Relaxed structures: Fm-3m NbC(100) on Fm-3m Ir2P(100)

8 cells of NbC(100) on 5 of Ir2P(100), with [010] along [01-3]; the film is strained by −2.3% and −2.3% in the plane and +0.7% along its normal. The learned potential PET-MAD placed the film on the substrate, for up to three pairs of terminations. DFT then relaxed up to 6 Å on each side of the interface, with the rest of the substrate held and the rest of the film rigid, and the same atoms of each slab alone.

The interface (48 C, 50 Ir, 48 Nb and 25 P atoms), relaxed in r2SCAN+rVV10:
171
Lattice="3.911 7.822 0 -7.822 3.911 0 0 0 40.32" pbc="T T F"
P -1.955 1.954 7.252
P -5.866 5.864 7.252
P -1.955 5.864 7.252
P 1.956 5.864 7.252
P -1.955 9.775 7.252
Ir -3.909 1.953 8.498
Ir 0.002 1.954 8.498
Ir -5.864 3.909 8.498
Ir -1.953 3.909 8.498
Ir -3.909 5.864 8.498
Ir 0.002 5.864 8.498
Ir -5.864 7.82 8.498
Ir -1.953 7.82 8.498
Ir 1.958 7.82 8.498
Ir -3.909 9.775 8.498
P -7.82 3.911 9.88
P -3.909 3.911 9.88
P 0.002 3.911 9.88
P -3.909 7.822 9.88
P 0.002 7.822 9.88
Ir -3.909 1.955 11.264
Ir 0.002 1.955 11.264
Ir -5.864 3.91 11.263
Ir -1.953 3.91 11.263
Ir -3.909 5.866 11.264
Ir 0.002 5.866 11.264
Ir -5.864 7.821 11.263
Ir -1.953 7.821 11.263
Ir 1.958 7.821 11.263
Ir -3.909 9.777 11.264
P -1.956 1.956 12.634
P -5.867 5.867 12.634
P -1.956 5.867 12.634
P 1.956 5.867 12.634
P -1.956 9.777 12.634
Ir -3.911 1.956 14.017
Ir 0 1.956 14.017
Ir -5.867 3.911 14.017
Ir -1.955 3.911 14.017
Ir 1.956 3.911 14.017
Ir -3.911 5.867 14.017
Ir 0 5.867 14.017
Ir -1.955 7.822 14.017
Ir 1.956 7.822 14.017
Ir -3.911 9.777 14.017
P 0.003 0.022 15.394
P -3.932 3.915 15.394
P 0.021 3.907 15.394
P -3.915 7.802 15.395
P -0.001 7.822 15.396
Ir -1.956 3.911 16.648
Ir -3.911 9.78 16.648
Ir -0.003 1.947 16.836
Ir -3.862 1.954 16.81
Ir -5.858 3.91 16.835
Ir 1.947 3.914 16.837
Ir -3.909 5.875 16.836
Ir -0.051 5.868 16.809
Ir 1.952 7.772 16.809
Ir -1.955 7.872 16.809
P -1.915 1.833 18.18
P 1.834 5.825 18.18
P -5.867 5.865 18.245
P -1.998 5.986 18.179
P -1.836 9.819 18.179
Ir -1.956 3.91 19.219
Ir -3.912 9.767 19.22
Ir -3.843 1.975 19.613
Ir -0.07 5.846 19.612
Ir 1.976 7.751 19.613
Ir -1.975 7.889 19.612
Ir 0.013 2.184 19.667
Ir -6.099 3.923 19.666
Ir -3.927 5.636 19.668
Ir -5.639 7.805 19.669
Nb -0.003 7.824 21.576
C -2.967 1.974 21.715
C -0.014 2.919 21.712
C -6.83 3.905 21.713
C -3.904 4.91 21.714
C -0.951 5.854 21.714
C 1.967 6.878 21.716
C -4.909 7.837 21.712
C -1.975 8.774 21.713
Nb -1.959 3.916 21.775
Nb -5.87 5.868 21.755
Nb -3.915 9.786 21.775
Nb -0.982 0.985 21.887
Nb -4.893 2.936 21.885
Nb 0.977 4.89 21.886
Nb -2.939 6.848 21.884
C -0.981 0.982 24.037
C -4.892 2.937 24.036
C -1.959 3.915 23.988
C 0.974 4.892 24.037
C -5.87 5.87 23.999
C -2.937 6.848 24.036
C -0.003 7.826 23.96
C -3.914 9.781 23.988
Nb -2.933 1.947 24.071
Nb -0.001 2.951 24.06
Nb -6.861 3.918 24.059
Nb -3.917 4.88 24.058
Nb -0.984 5.883 24.069
Nb 1.939 6.845 24.07
Nb -4.879 7.824 24.059
Nb -1.946 8.806 24.07
Nb -0.987 0.981 26.263
C -2.939 1.96 26.314
Nb -4.891 2.931 26.262
C -0.004 2.935 26.311
C -6.845 3.914 26.311
Nb -1.959 3.915 26.253
C -3.913 4.895 26.31
Nb 0.974 4.898 26.262
Nb -5.87 5.87 26.284
C -0.979 5.87 26.314
Nb -2.931 6.849 26.263
C 1.953 6.851 26.314
C -4.894 7.827 26.311
Nb -0.003 7.826 26.3
C -1.96 8.801 26.314
Nb -3.914 9.782 26.253
C -0.981 0.982 28.583
Nb -2.936 1.96 28.583
C -4.892 2.937 28.583
Nb -0.003 2.937 28.583
Nb -6.847 3.915 28.583
C -1.959 3.915 28.583
Nb -3.914 4.893 28.583
C 0.975 4.893 28.583
C -5.87 5.871 28.583
Nb -0.981 5.871 28.583
C -2.936 6.848 28.583
Nb 1.952 6.848 28.583
Nb -4.892 7.826 28.583
C -0.003 7.826 28.583
Nb -1.959 8.804 28.583
C -3.914 9.782 28.583
Nb -0.983 0.982 30.788
C -2.937 1.959 30.848
Nb -4.894 2.938 30.788
C -0.004 2.937 30.848
C -6.848 3.915 30.848
Nb -1.96 3.915 30.788
C -3.915 4.892 30.848
Nb 0.973 4.893 30.788
Nb -5.871 5.871 30.788
C -0.982 5.87 30.848
Nb -2.938 6.848 30.788
C 1.952 6.848 30.848
C -4.893 7.826 30.848
Nb -0.005 7.826 30.788
C -1.96 8.803 30.848
Nb -3.916 9.782 30.788
Nb -2.935 1.962 32.936
Nb -0.001 2.94 32.936
Nb -6.846 3.918 32.936
Nb -3.913 4.896 32.936
Nb -0.979 5.873 32.936
Nb 1.954 6.851 32.936
Nb -4.89 7.829 32.936
Nb -1.957 8.807 32.936
C -0.979 0.983 33.174
C -4.89 2.938 33.174
C -1.957 3.916 33.174
C 0.977 4.894 33.174
C -5.868 5.872 33.174
C -2.934 6.849 33.174
C -0.001 7.827 33.174
C -3.912 9.783 33.174

The strained slab of Fm-3m NbC(100) alone (48 C and 48 Nb atoms), relaxed in r2SCAN+rVV10:
96
Lattice="3.911 7.822 0 -7.822 3.911 0 0 0 25.6" pbc="T T F"
C -2.937 1.963 7.076
C -0.004 2.941 7.075
C -6.848 3.919 7.075
C -3.915 4.897 7.076
C -0.982 5.874 7.075
C 1.952 6.852 7.075
C -4.893 7.83 7.075
C -1.959 8.808 7.075
Nb -0.982 0.986 7.281
Nb -4.892 2.942 7.281
Nb -1.959 3.92 7.281
Nb 0.974 4.897 7.281
Nb -5.87 5.875 7.281
Nb -2.937 6.853 7.281
Nb -0.004 7.83 7.281
Nb -3.915 9.786 7.281
C -0.982 0.986 9.373
Nb -2.937 1.964 9.441
C -4.893 2.941 9.373
Nb -0.004 2.941 9.441
Nb -6.848 3.919 9.441
C -1.959 3.919 9.373
Nb -3.915 4.897 9.441
C 0.974 4.897 9.373
C -5.87 5.874 9.373
Nb -0.982 5.874 9.441
C -2.937 6.852 9.373
Nb 1.952 6.852 9.441
Nb -4.893 7.83 9.441
C -0.004 7.83 9.373
Nb -1.96 8.808 9.441
C -3.915 9.785 9.373
Nb -0.982 0.986 11.62
Nb -4.893 2.941 11.62
Nb -1.96 3.919 11.62
Nb 0.974 4.897 11.62
Nb -5.871 5.875 11.62
Nb -2.937 6.852 11.62
Nb -0.004 7.83 11.62
Nb -3.915 9.786 11.62
C -2.937 1.963 11.688
C -0.004 2.941 11.688
C -6.848 3.919 11.688
C -3.915 4.896 11.688
C -0.982 5.874 11.688
C 1.952 6.852 11.688
C -4.893 7.83 11.688
C -1.959 8.807 11.688
C -0.982 0.986 13.939
Nb -2.937 1.963 13.939
C -4.893 2.941 13.939
Nb -0.004 2.941 13.939
Nb -6.848 3.919 13.939
C -1.959 3.919 13.939
Nb -3.915 4.897 13.939
C 0.974 4.897 13.939
C -5.87 5.874 13.939
Nb -0.982 5.874 13.939
C -2.937 6.852 13.939
Nb 1.952 6.852 13.939
Nb -4.893 7.83 13.939
C -0.004 7.83 13.939
Nb -1.959 8.808 13.939
C -3.915 9.785 13.939
Nb -0.983 0.986 16.144
Nb -4.894 2.941 16.144
Nb -1.961 3.919 16.144
Nb 0.972 4.897 16.144
Nb -5.872 5.875 16.144
Nb -2.939 6.852 16.144
Nb -0.005 7.83 16.144
Nb -3.916 9.786 16.144
C -2.938 1.963 16.205
C -0.005 2.941 16.205
C -6.849 3.918 16.205
C -3.916 4.896 16.205
C -0.982 5.874 16.205
C 1.951 6.852 16.205
C -4.893 7.829 16.205
C -1.96 8.807 16.205
Nb -2.936 1.966 18.293
Nb -0.002 2.944 18.293
Nb -6.846 3.922 18.293
Nb -3.913 4.899 18.293
Nb -0.98 5.877 18.293
Nb 1.953 6.855 18.293
Nb -4.891 7.833 18.293
Nb -1.958 8.81 18.293
C -0.98 0.987 18.53
C -4.891 2.942 18.53
C -1.957 3.92 18.53
C 0.976 4.898 18.53
C -5.868 5.876 18.53
C -2.935 6.853 18.53
C -0.002 7.831 18.53
C -3.913 9.787 18.53
